Relaxed point defects in BBe4O4N (R3m)

Each is one defect in a periodic cell, named by the atoms that it adds and removes. Nearby atoms may have rearranged, and its site needn't be the most stable one. Unless it was free, the lattice is the bulk crystal's, which may come from another functional.

Cl in place of one O atom (B13Be52ClN13O51, charge -1), relaxed in HSE06:
130
Lattice="-6.6083 -6.8676 0 2.6433 -9.1568 0 0 -1.5261 10.9387" pbc="T T T"
B -2.632 -9.154 0.005
B -0.015 -9.16 0.014
B -3.949 -6.877 0.015
O -3.966 -16.017 1.586
O -2.634 -13.732 1.603
O -1.317 -11.446 1.61
O -0.012 -9.157 1.599
O -5.287 -9.138 1.605
O -2.644 -9.137 1.62
O -3.953 -6.861 1.6
O -1.323 -6.856 1.592
O 1.309 -6.866 1.6
O -2.64 -4.569 1.587
O -0.006 -4.579 1.597
O -1.319 -2.286 1.587
O -3.966 -11.435 1.852
Be -3.967 -14.473 2.134
Be 1.318 -9.92 2.138
Be -5.282 -7.629 2.145
Be -0.006 -7.617 2.145
Be -3.96 -5.322 2.145
Be -1.315 -5.331 2.15
Be 0.013 -3.06 2.135
Be -2.68 -12.181 2.174
Be -0.003 -12.201 2.152
Be -3.966 -9.95 2.178
Be -1.341 -9.926 2.161
Be -2.64 -7.629 2.166
Be 1.356 -5.315 2.168
O -3.967 -14.492 3.758
O -2.618 -12.218 3.831
O 0.013 -12.203 3.778
O -3.966 -9.886 3.836
O -1.321 -9.916 3.787
O 1.322 -9.92 3.755
O -5.287 -7.622 3.765
O -2.646 -7.619 3.793
O -0.021 -7.627 3.763
O 1.297 -5.356 3.826
O -3.948 -5.331 3.765
O -1.33 -5.338 3.777
O 0.002 -3.064 3.758
Be 1.299 -8.379 4.291
Be -5.267 -6.084 4.295
Be 0.002 -1.554 4.296
Be -3.965 -12.96 4.354
Be -1.309 -12.961 4.361
Be -5.282 -10.689 4.354
Be -2.647 -10.682 4.364
Be -0.002 -10.682 4.35
Be -3.967 -8.386 4.369
Be -1.331 -8.393 4.357
Be -2.641 -6.096 4.357
Be -0.012 -6.099 4.357
Be -1.317 -3.817 4.35
O -2.622 -15.257 5.905
O 1.297 -8.392 5.901
O -0.002 -1.557 5.914
O -3.964 -12.974 5.978
O -1.3 -12.968 5.973
O -5.295 -10.679 5.972
O -2.632 -10.671 5.98
O 0.005 -10.68 5.974
O -3.97 -8.384 5.996
O -1.328 -8.39 5.983
O -2.644 -6.101 5.982
O -0.02 -6.104 5.969
O -1.321 -3.817 5.972
Be -3.967 -16.03 6.233
Be -2.625 -13.724 6.53
Be -3.963 -11.427 6.536
Be -0.017 -9.163 6.549
Be 1.304 -6.858 6.526
Be -1.327 -11.448 6.579
Be -5.281 -9.171 6.554
Be -2.645 -9.158 6.569
Be -3.954 -6.866 6.555
Be -1.322 -6.862 6.564
Be -2.637 -4.575 6.565
Be 0.004 -4.582 6.573
Be -1.336 -2.305 6.55
O -2.564 -13.746 8.109
O -3.958 -11.358 8.107
O 1.247 -6.873 8.106
Cl -3.975 -16 8.164
O 1.289 -11.487 8.184
O -1.323 -11.442 8.178
O -5.273 -9.179 8.189
O -0.056 -9.172 8.184
O -2.646 -9.142 8.193
O -3.914 -6.882 8.19
O -1.318 -6.863 8.183
O -2.634 -4.593 8.184
O -0.003 -4.568 8.168
Be -5.134 -12.261 8.822
Be -2.806 -12.273 8.831
Be -0.053 -12.243 8.766
Be -3.949 -9.931 8.763
Be -1.371 -9.949 8.773
Be -2.595 -7.627 8.776
Be -0.006 -7.625 8.759
Be -3.952 -5.339 8.762
Be -1.291 -5.33 8.762
Be -0.002 -3.085 8.771
Be -3.965 -13.99 8.902
Be 1.073 -10.065 8.863
Be -5.056 -7.761 8.867
B -3.966 -12.922 10.326
N -3.965 -14.543 10.532
N -1.333 -14.486 10.497
N -5.347 -12.151 10.521
N -2.587 -12.152 10.531
N -0.003 -12.205 10.508
N -3.958 -9.919 10.509
N -1.317 -9.902 10.514
N 1.302 -9.931 10.525
N -5.266 -7.645 10.526
N -2.638 -7.621 10.505
N 0.009 -7.615 10.494
N -1.333 -5.329 10.498
N -0.007 -3.04 10.503
B -2.659 -15.246 10.931
B -1.336 -12.95 10.932
B -5.297 -10.683 10.933
B -1.312 -8.379 10.925
B 1.334 -8.376 10.929
B -2.648 -6.087 10.921
B 0.005 -6.076 10.923
B -1.329 -3.808 10.92
B -0.005 -1.534 10.93
